Relaxed structures from a DFT study of the asymmetric 50.1° grain boundary (2 -3 0)/(-2 8 -7) (Σ39) in fluorite CoSi2

They can include metastable forms and reference structures, such as a clean host or a free molecule. Learned potentials proposed many of the starting structures, and made any amorphous part.

A form of the boundary (130 Co and 260 Si atoms), relaxed in r2SCAN:
390
Lattice="9.9445 0 0.0079 4.2619 15.3666 0.0124 0.2476 -6.4899 32.2014" pbc="T T T"
Co 7.82 10.245 0.03
Si 4.25 4.332 0.342
Si 3.54 1.77 0.35
Si 4.98 6.896 0.397
Si 5.687 9.472 0.392
Si 6.409 12.025 0.424
Si 7.11 14.566 0.429
Co 1.414 0.977 0.73
Co 2.836 6.114 0.704
Co 4.28 11.236 0.828
Si 9.924 2.752 1.029
Si 10.641 5.322 1.037
Si 9.235 0.178 1.125
Si 11.38 7.886 1.135
Si 12.088 10.441 1.142
Si 12.802 13.018 1.146
Co 7.793 1.955 1.418
Co 9.232 7.107 1.433
Co 10.666 12.217 1.494
Si 5.669 1.173 1.828
Si 6.372 3.728 1.788
Si 7.091 6.338 1.798
Si 9.218 13.965 1.821
Si 7.826 8.88 1.873
Si 8.533 11.429 1.871
Co 4.246 2.946 2.196
Co 5.689 8.124 2.241
Co 7.098 13.176 2.304
Si 2.834 4.729 2.527
Si 3.55 7.31 2.544
Si 1.417 -0.397 2.58
Si 2.122 2.14 2.573
Si 4.286 9.889 2.704
Si 4.978 12.386 2.699
Co 10.649 3.931 2.861
Co 12.097 9.079 3.001
Co 13.513 14.176 3.027
Si 7.766 0.555 3.243
Si 8.504 3.174 3.221
Si 9.224 5.709 3.241
Si 9.943 8.321 3.25
Si 11.374 13.375 3.344
Si 10.685 10.85 3.35
Co 7.07 4.938 3.609
Co 5.63 -0.244 3.664
Co 8.528 10.085 3.735
Si 4.245 1.573 4.006
Si 4.942 4.15 4.012
Si 5.673 6.723 4.049
Si 6.38 9.289 4.114
Si 7.794 14.309 4.148
Si 7.104 11.832 4.193
Co 3.541 5.926 4.363
Co 2.123 0.731 4.484
Si 10.614 2.564 4.673
Si 11.348 5.142 4.677
Co 4.974 11.061 4.668
Si 12.137 7.718 4.847
Si 9.922 -0.019 4.876
Si 12.819 10.179 4.898
Si 13.559 12.864 4.918
Co 8.486 1.765 5.032
Co 9.947 6.946 5.042
Co 11.435 11.991 5.219
Si 6.361 1.062 5.384
Si 7.064 3.559 5.412
Si 7.808 6.163 5.375
Si 8.542 8.689 5.542
Si 9.897 13.725 5.457
Si 9.299 11.206 5.561
Co 4.896 2.783 5.925
Co 6.379 7.892 5.937
Si 2.769 2.077 6.121
Si 3.486 4.598 6.187
Si 4.259 7.07 6.219
Co 7.845 12.872 6.205
Si 2.09 -0.657 6.264
Co 11.3 3.766 6.55
Si 5.075 9.722 6.555
Si 5.644 12.258 6.554
Si 9.16 2.991 6.772
Si 9.975 5.629 6.839
Co 2.943 8.821 6.821
Co 9.941 -1.305 6.933
Si 8.462 0.475 6.913
Si 10.637 8.048 6.855
Si 12.022 13.36 6.876
Si 11.495 10.68 7.086
Co 6.214 -0.28 7.18
Co 7.852 4.808 7.186
Co 9.258 9.892 7.452
Si 5.636 4.085 7.584
Si 4.764 1.42 7.693
Si 6.385 6.52 7.731
Si 4.071 -0.89 7.778
Si 7.256 8.812 7.764
Co 4.222 5.755 8.066
Co 6.771 10.953 8.083
Si 8.841 11.925 8.191
Si 1.361 2.325 8.272
Si 2.093 5.053 8.367
Co 9.02 1.824 8.71
Co 9.935 4.201 8.717
Si 6.33 -1.748 8.783
Si 6.949 1.02 8.784
Si 8.605 6.06 8.908
Co 10.714 6.839 8.878
Si 7.546 3.505 8.975
Si 10.793 9.187 8.995
Co 12.835 10.13 9.002
Si 12.921 12.456 9.014
Si 3.005 7.679 9.123
Si 0.693 0.145 9.218
Co 5.14 13.224 9.286
Co 3.016 1.14 9.377
Si 5.025 10.967 9.534
Si 2.916 -1.216 9.847
Si 3.188 3.378 9.758
Co 5.275 4.09 9.984
Si 5.101 6.413 9.978
Co 7.169 7.314 9.981
Si 7.132 9.587 10.087
Si 5.114 1.834 10.179
Co 9.264 10.293 10.243
Si 9.318 7.958 10.548
Si 9.41 12.516 10.546
Co 7.273 -2.075 10.731
Si 7.144 5.084 10.661
Si 11.514 10.988 10.739
Si 9.419 3.276 10.85
Si 7.369 0.172 10.892
Si 9.444 -1.321 11.016
Co 9.457 0.976 11.063
Co 11.513 4.208 11.059
Si 11.493 6.503 11.052
Si 3.631 9.557 11.18
Si 1.617 1.838 11.295
Co 3.657 7.297 11.403
Si 5.792 12.635 11.467
Si 3.706 4.985 11.608
Co 5.737 10.355 11.648
Si 3.691 0.381 11.722
Si 5.793 8.083 11.776
Co 3.671 -1.904 11.868
Si 7.882 11.132 12.026
Co 5.813 1.148 12.218
Si 5.846 3.439 12.154
Si 7.947 6.619 12.346
Si 5.825 -1.159 12.369
Si 10.028 9.66 12.438
Co 7.996 4.269 12.483
Si 7.991 1.95 12.592
Co 10.051 7.363 12.606
Si 10.127 5.04 12.761
Co 12.168 10.394 12.838
Si 12.235 12.698 12.821
Si 12.188 8.113 13.018
Co 10.121 -1.894 13.14
Si 10.124 0.401 13.099
Si 2.26 3.534 13.219
Si 4.353 11.183 13.265
Co 2.322 1.229 13.361
Si 2.29 -1.077 13.533
Si 4.366 6.633 13.524
Co 4.386 4.321 13.659
Si 6.491 9.715 13.748
Si 4.42 2.021 13.822
Co 6.5 7.415 13.858
Si 4.387 -2.569 14.011
Si 6.519 5.115 14.049
Co 8.642 10.496 14.066
Si 8.643 8.209 14.247
Si 6.555 0.494 14.313
Co 6.539 -1.814 14.42
Si 8.687 3.576 14.544
Si 10.78 11.256 14.481
Co 8.693 1.277 14.667
Si 10.77 6.684 14.714
Si 8.686 -1.029 14.759
Co 10.817 4.381 14.842
Si 10.834 2.078 14.985
Si 12.893 9.768 14.963
Co 12.893 7.469 15.12
Si 0.862 -2.513 15.252
Si 2.979 5.174 15.26
Co 5.082 10.561 15.351
Si 2.998 0.571 15.485
Si 5.08 8.267 15.462
Co 2.993 -1.723 15.628
Si 7.229 11.341 15.698
Si 5.097 3.66 15.76
Co 5.127 1.354 15.893
Si 5.128 -0.951 16.02
Si 7.221 6.754 15.957
Co 7.24 4.448 16.102
Si 7.258 2.141 16.248
Si 9.352 9.847 16.185
Co 9.352 7.541 16.312
Si 9.382 5.235 16.445
Si 7.251 -2.445 16.507
Co 11.486 10.619 16.577
Si 9.399 0.629 16.743
Si 11.481 8.324 16.72
Co 9.397 -1.666 16.854
Si 11.5 3.721 16.945
Si 13.617 11.409 16.953
Co 1.587 1.427 17.085
Si 1.586 -0.873 17.242
Si 3.646 6.818 17.22
Co 3.663 4.515 17.363
Si 5.794 9.924 17.446
Si 3.709 2.211 17.491
Co 5.786 7.618 17.538
Si 3.699 -2.36 17.724
Si 5.792 5.32 17.661
Co 7.94 10.71 17.785
Si 7.924 8.401 17.892
Si 5.836 0.687 17.958
Co 5.837 -1.6 18.139
Si 7.961 3.781 18.156
Si 10.093 11.465 18.194
Co 7.98 1.48 18.347
Si 10.06 6.874 18.383
Si 7.988 -0.819 18.457
Co 10.093 4.575 18.546
Si 10.114 2.263 18.681
Si 12.19 9.973 18.672
Co 12.158 7.667 18.844
Si 10.126 -2.287 18.94
Si 12.22 5.361 18.986
Si 4.356 8.495 19.106
Co 4.358 10.789 19.065
Si 2.291 0.783 19.187
Si 2.244 -3.802 19.384
Co 2.311 -1.499 19.367
Si 4.352 3.855 19.444
Co 4.429 1.532 19.599
Si 6.488 6.945 19.613
Co 6.483 4.627 19.722
Si 4.451 -0.764 19.767
Si 8.655 10.055 19.836
Si 6.532 2.277 19.859
Co 8.666 7.747 19.987
Si 8.634 5.457 20.051
Si 6.598 -2.236 20.179
Co 10.809 10.799 20.337
Si 8.687 0.812 20.429
Si 10.789 8.515 20.483
Co 8.742 -1.46 20.557
Si 10.773 3.91 20.597
Si 8.687 -3.739 20.738
Co 10.823 1.598 20.802
Si 12.863 7.058 20.91
Si 10.849 -0.662 21.025
Co 2.967 4.688 21.146
Co 5.022 7.92 21.142
Si 2.987 2.393 21.153
Si 5.036 10.217 21.189
Si 7.111 8.723 21.313
Si 5.06 5.619 21.355
Si 2.965 -2.093 21.466
Si 7.336 3.812 21.544
Co 7.207 10.971 21.474
Si 5.07 -3.62 21.659
Si 5.162 0.938 21.657
Co 5.216 -1.397 21.962
Si 9.366 7.061 22.026
Si 7.348 -0.691 22.118
Co 7.31 1.582 22.224
Si 9.379 2.482 22.227
Co 9.204 4.806 22.221
Si 11.291 5.518 22.447
Si 11.564 10.111 22.358
Si 9.454 -2.071 22.671
Co 11.464 7.755 22.828
Co 9.34 -4.328 22.919
Si 13.786 8.75 22.987
Si 11.475 1.216 23.082
Si 1.558 -3.56 23.191
Co 1.644 -1.234 23.203
Si 3.687 -0.291 23.21
Si 6.934 5.39 23.23
Co 3.765 2.056 23.327
Si 5.875 2.835 23.297
Si 7.531 7.876 23.421
Si 8.149 10.644 23.422
Co 4.545 4.695 23.488
Co 5.46 7.072 23.495
Si 12.387 3.842 23.838
Si 13.118 6.57 23.933
Si 5.639 -3.03 24.014
Co 7.709 -2.058 24.122
Co 10.257 3.14 24.139
Si 7.223 0.084 24.441
Si 10.409 9.786 24.427
Si 8.094 2.375 24.474
Si 9.716 7.476 24.512
Si 8.843 4.811 24.621
Co 5.222 -0.996 24.753
Co 6.627 4.088 25.019
Co 8.265 9.175 25.025
Si 2.984 -1.784 25.119
Si 2.458 -4.465 25.329
Si 6.018 8.42 25.292
Co 4.538 10.201 25.272
Co 11.536 0.074 25.384
Si 3.843 0.847 25.35
Si 4.505 3.266 25.366
Si 5.32 5.905 25.433
Si 9.405 -0.827 25.65
Si 8.836 -3.363 25.651
Co 3.179 5.129 25.655
Si 12.389 9.553 25.941
Co 6.635 -3.977 26
Si 10.221 1.825 25.986
Si 10.993 4.298 26.018
Si 11.71 6.819 26.084
Co 8.1 1.004 26.268
Co 9.584 6.113 26.28
Si 5.181 -2.311 26.644
Si 4.582 -4.83 26.748
Si 5.937 0.206 26.663
Si 6.671 2.733 26.83
Si 7.415 5.336 26.793
Si 8.118 7.834 26.821
Co 3.045 -3.096 26.986
Co 4.533 1.95 27.163
Co 5.993 7.13 27.173
Si 0.92 -3.968 27.287
Si 1.661 -1.283 27.307
Si 4.558 8.914 27.329
Si 2.342 1.177 27.358
Co 9.506 -2.166 27.537
Si 3.132 3.754 27.528
Si 3.866 6.332 27.532
Co 12.356 8.164 27.721
Co 10.938 2.969 27.842
Si 7.376 -2.936 28.012
Si 6.685 -5.414 28.057
Si 8.1 -0.394 28.091
Si 8.807 2.173 28.156
Si 9.538 4.745 28.193
Si 10.235 7.322 28.199
Co 5.952 -1.19 28.47
Co 8.85 9.139 28.541
Co 7.409 3.958 28.596
Si 3.105 -4.48 28.861
Si 3.794 -1.954 28.855
Si 4.536 0.575 28.955
Si 5.256 3.186 28.964
Si 5.976 5.722 28.984
Si 6.713 8.34 28.962
Co 0.966 -5.281 29.178
Co 2.383 -0.183 29.204
Co 3.831 4.965 29.344
Si 9.501 -3.491 29.506
Si 10.194 -0.993 29.501
Si 12.357 6.755 29.632
Si 13.063 9.293 29.625
Si 10.929 1.586 29.661
Si 11.645 4.167 29.678
Co 7.381 -4.28 29.901
Co 8.791 0.772 29.964
Co 10.234 5.95 30.009
Si 5.947 -2.534 30.334
Si 6.653 0.015 30.332
Si 5.262 -5.07 30.384
Si 7.388 2.557 30.407
Si 8.108 5.167 30.417
Si 8.811 7.722 30.377
Co 3.814 -3.321 30.711
Co 5.248 1.789 30.772
Co 6.686 6.941 30.787
Si 1.678 -4.123 31.059
Si 2.392 -1.545 31.063
Si 3.1 1.009 31.07
Si 5.245 8.717 31.08
Si 3.838 3.574 31.168
Si 4.555 6.143 31.176
Co 10.2 -2.34 31.377
Co 11.644 2.781 31.501
Co 13.066 7.919 31.475
Si 7.37 -5.67 31.776
Si 8.07 -3.129 31.781
Si 8.793 -0.576 31.813
Si 9.5 2 31.808
Si 10.229 4.563 31.863
Si 10.939 7.125 31.855
Co 5.22 -6.49 32.201
Co 6.659 -1.35 32.175

A form of the boundary (128 Co and 256 Si atoms), relaxed in r2SCAN:
384
Lattice="9.9445 0 0.002 4.2619 15.3666 0.0025 -0.4291 -6.5948 31.7693" pbc="T T T"
Co 4.972 0 0
Co 7.821 10.251 0.013
Si 3.543 1.76 0.35
Si 4.249 4.331 0.335
Si 4.979 6.898 0.378
Si 5.686 9.48 0.377
Si 6.407 12.028 0.42
Si 7.109 14.575 0.422
Co 1.418 0.977 0.743
Co 2.83 6.112 0.694
Co 4.276 11.243 0.812
Si 9.929 2.747 1.048
Si 9.233 0.187 1.112
Si 10.641 5.308 1.053
Si 11.365 7.883 1.132
Si 12.082 10.454 1.143
Si 12.799 13.024 1.139
Co 7.792 1.957 1.422
Co 9.229 7.092 1.45
Co 10.663 12.231 1.493
Si 5.67 1.173 1.835
Si 6.375 3.729 1.813
Si 7.091 6.314 1.823
Si 9.221 13.987 1.844
Si 7.822 8.87 1.851
Si 8.526 11.441 1.864
Co 4.248 2.939 2.184
Co 5.685 8.128 2.22
Co 7.098 13.198 2.282
Si 2.819 4.698 2.489
Si 3.542 7.337 2.508
Si 1.426 -0.379 2.621
Si 2.129 2.131 2.597
Si 4.271 9.891 2.685
Si 4.975 12.403 2.682
Co 10.65 3.915 2.898
Co 12.071 9.087 2.996
Co 13.509 14.196 3.004
Si 8.508 3.172 3.212
Si 9.215 5.685 3.243
Si 7.783 0.579 3.268
Si 9.931 8.275 3.297
Si 10.663 10.854 3.338
Si 11.371 13.393 3.343
Co 5.64 -0.209 3.692
Co 7.081 4.904 3.672
Co 8.517 10.068 3.707
Si 4.239 1.596 4.038
Si 4.931 4.137 4.01
Si 5.664 6.677 3.968
Si 6.367 9.287 4.108
Si 7.1 11.842 4.141
Si 7.783 14.344 4.14
Co 3.507 5.917 4.273
Co 2.143 0.772 4.533
Co 4.973 11.078 4.641
Si 11.353 5.089 4.716
Si 9.924 0.018 4.843
Si 10.694 2.578 4.753
Si 12.059 7.682 4.774
Si 12.807 10.187 4.89
Si 13.536 12.873 4.888
Co 8.532 1.836 5.03
Co 9.887 6.825 5.108
Co 11.402 11.997 5.212
Si 6.374 1.086 5.415
Si 7.044 3.55 5.511
Si 7.773 6.001 5.529
Si 8.518 8.646 5.479
Si 9.262 11.237 5.517
Si 9.906 13.782 5.479
Co 4.887 2.824 5.915
Co 6.411 7.773 5.852
Si 4.259 7.145 6.006
Si 3.457 4.617 6.126
Co 7.796 12.93 6.1
Si 2.063 -0.534 6.377
Si 2.79 1.969 6.367
Si 5.068 9.654 6.43
Si 5.56 12.35 6.544
Co 1.419 3.741 6.714
Co 2.893 8.748 6.747
Co 9.877 -1.2 6.847
Si 9.21 3.008 6.78
Si 10.593 8.059 6.825
Si 8.424 0.533 6.902
Si 9.967 5.607 6.917
Si 12.023 13.364 6.859
Si 11.431 10.593 7.026
Co 6.284 -0.242 7.239
Co 9.119 9.881 7.368
Si 4.91 1.42 7.634
Si 4.137 -0.933 7.678
Co 7.492 4.393 7.719
Si 6.218 6.423 7.652
Si 7.158 8.749 7.679
Si 5.255 4.064 7.778
Co 3.922 6.086 7.881
Co 6.579 10.882 8.026
Si 8.629 11.934 8.075
Si 2.072 5.111 8.564
Co 2.718 0.654 8.671
Si 8.187 2.166 8.719
Co 9.867 4.164 8.654
Si 10.459 13.51 8.663
Si 0.463 -0.046 8.834
Co 10.547 6.839 8.85
Si 2.171 2.811 8.869
Si 8.512 5.956 8.933
Si 10.534 9.165 8.967
Co 12.566 10.089 8.999
Si 12.667 12.331 8.982
Si 2.793 7.8 9.133
Co 4.913 13.025 9.102
Si 4.766 10.807 9.414
Si 2.676 -1.484 9.627
Co 4.091 4.149 9.714
Si 4.498 1.919 9.836
Co 6.898 7.136 9.846
Si 4.737 6.404 9.888
Si 6.586 4.703 10.007
Si 6.857 9.454 9.992
Co 8.967 10.233 10.141
Si 6.929 0.154 10.345
Si 9.141 12.445 10.418
Co 9.025 1.022 10.512
Si 9.012 7.899 10.45
Co 6.999 -2.108 10.625
Si 9.163 -1.311 10.738
Si 9.155 3.372 10.656
Co 11.365 4.084 10.735
Si 11.217 10.948 10.675
Si 1.208 1.739 10.923
Si 11.225 6.466 10.994
Si 3.338 9.529 11.142
Si 5.482 12.546 11.301
Si 3.323 0.272 11.398
Co 3.368 7.299 11.407
Co 5.466 10.266 11.531
Si 3.302 5.051 11.579
Co 3.371 -1.978 11.695
Co 5.433 1.125 11.73
Si 5.518 8.002 11.667
Si 5.341 3.424 11.785
Si 7.586 11.064 11.891
Co 7.543 4.166 12.033
Si 5.511 -1.17 12.136
Si 7.579 6.485 12.087
Si 7.599 1.857 12.223
Si 9.718 9.569 12.339
Si 9.746 4.955 12.508
Co 9.716 7.255 12.488
Si 9.706 0.376 12.7
Si 11.908 12.632 12.675
Co 11.844 10.343 12.756
Co 9.771 -1.908 12.882
Co 1.934 1.157 12.975
Si 1.919 3.459 12.989
Si 11.841 8.069 12.957
Si 4.045 11.148 13.099
Si 1.936 -1.137 13.276
Si 4.055 1.941 13.48
Co 4.049 4.245 13.493
Si 4.062 6.575 13.469
Si 6.188 9.622 13.623
Co 6.212 7.32 13.726
Si 4.065 -2.639 13.805
Si 6.195 5.018 13.782
Si 6.167 0.478 13.943
Co 8.326 10.423 13.926
Si 8.329 8.12 14.11
Co 6.19 -1.829 14.197
Si 8.276 3.551 14.211
Co 8.3 1.25 14.308
Si 10.438 11.23 14.339
Si 8.337 -1.049 14.497
Si 10.451 2.005 14.64
Co 10.43 4.309 14.57
Si 10.437 6.624 14.599
Si 12.578 9.69 14.843
Si 0.502 -2.577 14.998
Co 12.565 7.391 15.045
Si 2.624 0.517 15.143
Si 2.621 5.093 15.085
Co 4.755 10.49 15.186
Co 2.627 -1.779 15.358
Si 4.778 8.185 15.355
Si 6.89 11.287 15.505
Co 4.755 1.298 15.554
Si 4.757 3.604 15.563
Si 4.748 -0.989 15.755
Si 6.897 6.684 15.828
Si 6.887 2.091 15.943
Co 6.892 4.388 15.885
Si 9.035 9.764 16.015
Si 9.027 5.171 16.207
Co 9.029 7.477 16.216
Si 6.894 -2.512 16.265
Si 9.006 0.59 16.415
Co 11.157 10.555 16.412
Co 9.029 -1.714 16.584
Si 11.16 8.258 16.627
Co 1.218 1.384 16.725
Si 11.163 3.682 16.685
Si 13.281 11.352 16.772
Si 1.206 -0.914 16.927
Si 3.333 6.77 17.13
Si 3.347 2.151 17.172
Co 3.353 4.466 17.2
Si 5.447 9.824 17.273
Si 3.346 -2.454 17.431
Co 5.484 7.525 17.462
Si 5.508 5.224 17.559
Co 7.594 10.604 17.573
Si 5.455 0.655 17.66
Co 5.457 -1.648 17.844
Si 7.617 8.298 17.827
Co 7.572 1.455 18.044
Si 7.589 3.758 17.988
Si 9.719 11.414 17.965
Si 7.596 -0.847 18.147
Si 9.721 2.2 18.301
Co 9.735 4.53 18.277
Si 9.729 6.834 18.29
Si 11.848 9.912 18.494
Si 9.739 -2.372 18.671
Si 1.943 0.706 18.813
Si 11.865 5.316 18.781
Co 11.85 7.618 18.795
Co 4.013 10.683 18.888
Co 1.94 -1.568 19.014
Si 1.876 -3.857 19.095
Si 4.078 8.4 19.071
Co 4.067 1.52 19.282
Si 4.038 3.82 19.262
Si 4.065 -0.794 19.431
Si 6.185 6.918 19.547
Si 8.273 9.945 19.634
Si 6.205 2.291 19.683
Co 6.241 4.61 19.737
Si 6.198 -2.289 19.879
Si 8.443 5.351 19.985
Co 8.351 7.651 20.04
Si 8.266 0.774 20.103
Co 10.413 10.753 20.075
Co 8.318 -1.491 20.239
Si 10.481 3.724 20.191
Co 10.416 1.476 20.363
Si 10.46 8.503 20.372
Si 8.302 -3.771 20.469
Si 10.445 -0.753 20.629
Si 2.558 2.309 20.776
Si 12.576 7.037 20.847
Co 2.419 4.691 21.035
Si 4.621 10.086 21.032
Si 2.567 -2.173 21.095
Si 4.629 5.403 21.114
Co 6.785 10.883 21.145
Si 4.772 0.876 21.32
Co 4.759 7.753 21.258
Si 4.643 -3.67 21.353
Si 6.855 8.622 21.425
Co 4.817 -1.458 21.629
Si 6.927 -0.679 21.778
Si 7.198 4.072 21.763
Co 6.886 1.639 21.924
Si 9.047 2.371 21.883
Si 9.286 6.856 21.934
Co 9.692 4.626 22.056
Si 11.108 10.259 22.143
Si 9.018 -2.032 22.357
Si 10.991 0.975 22.637
Co 8.871 -4.249 22.668
Si 1.117 -3.556 22.788
Co 1.218 -1.313 22.771
Si 3.25 -0.39 22.803
Si 5.272 2.819 22.837
Co 3.237 1.936 22.92
Si 11.613 5.964 22.901
Si 13.321 8.821 22.936
Si 3.325 -4.734 23.107
Co 3.917 4.611 23.116
Si 5.597 6.609 23.051
Co 11.066 8.121 23.099
Si 11.712 3.664 23.206
Si 5.155 -3.159 23.695
Co 7.205 -2.106 23.745
Co 9.862 2.689 23.889
Si 8.529 4.711 23.992
Si 6.626 0.026 24.092
Si 7.565 2.353 24.118
Co 6.292 4.382 24.051
Si 8.874 7.356 24.136
Si 9.647 9.708 24.092
Co 4.665 -1.105 24.402
Co 7.5 9.018 24.531
Si 2.353 -1.817 24.744
Si 1.761 -4.588 24.911
Si 3.191 0.716 24.945
Si 3.816 3.169 24.853
Si 5.36 8.242 24.868
Co 3.906 9.975 24.923
Co 10.891 0.027 25.023
Si 4.574 5.767 24.99
Co 12.364 5.034 25.056
Si 8.224 -3.574 25.226
Si 8.716 -0.879 25.34
Si 10.994 6.806 25.403
Si 11.721 9.309 25.394
Si 10.327 4.158 25.644
Co 5.988 -4.155 25.67
Si 9.524 1.63 25.764
Co 7.373 1.003 25.918
Co 8.897 5.951 25.855
Si 6.011 2.775 26.241
Si 3.878 -5.007 26.291
Si 4.522 -2.461 26.253
Si 5.266 0.129 26.291
Si 6.739 5.225 26.259
Si 7.41 7.689 26.355
Co 2.382 -3.222 26.558
Co 3.896 1.951 26.662
Co 5.252 6.939 26.74
Si 0.248 -4.098 26.882
Si 0.977 -1.411 26.881
Si 3.86 8.758 26.927
Si 1.725 1.093 26.996
Si 3.089 6.197 27.017
Co 8.811 -2.302 27.129
Si 2.431 3.687 27.055
Co 11.641 8.003 27.237
Co 10.277 2.859 27.497
Si 6.001 -5.569 27.63
Si 6.684 -3.066 27.629
Si 7.417 -0.512 27.662
Si 9.545 7.179 27.732
Si 8.12 2.098 27.802
Si 8.852 4.638 27.76
Co 5.267 -1.293 28.063
Co 6.703 3.872 28.098
Co 8.144 8.984 28.079
Si 2.413 -4.618 28.427
Si 3.12 -2.079 28.432
Si 3.853 0.5 28.473
Si 4.569 3.09 28.527
Si 6.001 8.196 28.502
Si 5.276 5.603 28.558
Co 0.275 -5.42 28.766
Co 1.713 -0.312 28.774
Co 3.133 4.86 28.872
Si 8.809 -3.628 29.088
Si 9.513 -1.116 29.086
Si 12.357 9.155 29.149
Si 11.654 6.645 29.173
Si 10.242 1.439 29.262
Si 10.965 4.078 29.281
Co 6.686 -4.422 29.488
Co 8.099 0.647 29.55
Co 9.536 5.836 29.587
Si 4.563 -5.212 29.926
Si 5.258 -2.665 29.906
Si 5.961 -0.095 29.919
Si 6.693 2.462 29.947
Si 8.114 7.602 29.936
Si 7.409 5.047 29.957
Co 3.12 -3.456 30.277
Co 4.555 1.684 30.32
Co 5.992 6.818 30.349
Si 0.985 -4.249 30.631
Si 1.702 -1.679 30.627
Si 2.418 0.893 30.638
Si 3.143 3.467 30.717
Si 3.854 6.028 30.723
Si 4.551 8.588 30.658
Co 9.508 -2.468 30.958
Co 12.366 7.798 31.028
Co 10.953 2.663 31.077
Si 6.675 -5.8 31.349
Si 7.377 -3.253 31.35
Si 8.098 -0.705 31.393
Si 8.804 1.877 31.392
Si 9.534 4.445 31.435
Si 10.241 7.015 31.42
Co 5.963 -1.476 31.757
